Relaxed structures from a DFT study of a free-standing 0.65 nm diameter [110] nanowire of TaP (I41md); 10 atoms per repeat

They can include metastable forms, forms that only their symmetry keeps from distorting, and reference structures, such as a clean host or a free molecule. Many lattices were held, and may come from another functional.

A wire (5 P and 5 Ta atoms), relaxed in PBEsol:
10
Lattice="4.702 0 0 0 16.7 0 0 -8.35 14.4626" pbc="T F F"
P 2.345 4.262 4.804
Ta 0.008 4.144 5.733
P 0.481 6.585 6.455
P 4.478 1.806 6.63
Ta 2.146 2.586 6.585
Ta 2.832 5.832 6.701
Ta 0.947 5.023 8.466
Ta 3.515 3.257 8.683
P 1.183 2.6 9.101
P 3.311 5.656 9.155

A wire (5 P and 5 Ta atoms), relaxed in PBEsol:
10
Lattice="4.702 0 0 0 16.7 0 0 -8.35 14.4626" pbc="T F F"
P 2.351 4.175 4.803
Ta 0 4.175 5.718
P 4.357 1.787 6.55
P 0.345 6.563 6.55
Ta 2.016 2.549 6.638
Ta 2.686 5.801 6.638
Ta 3.631 3.304 8.58
Ta 1.071 5.046 8.58
P 1.284 2.631 9.129
P 3.418 5.719 9.129

A wire (5 P and 5 Ta atoms), relaxed in r2SCAN:
10
Lattice="4.702 0 0 0 16.7 0 0 -8.35 14.4626" pbc="T F F"
P 2.344 4.251 4.794
Ta 4.7 4.147 5.713
P 0.479 6.598 6.454
P 4.44 1.785 6.568
Ta 2.113 2.574 6.6
Ta 2.83 5.845 6.695
Ta 0.96 5.036 8.482
Ta 3.547 3.241 8.676
P 1.22 2.618 9.161
P 3.317 5.655 9.169
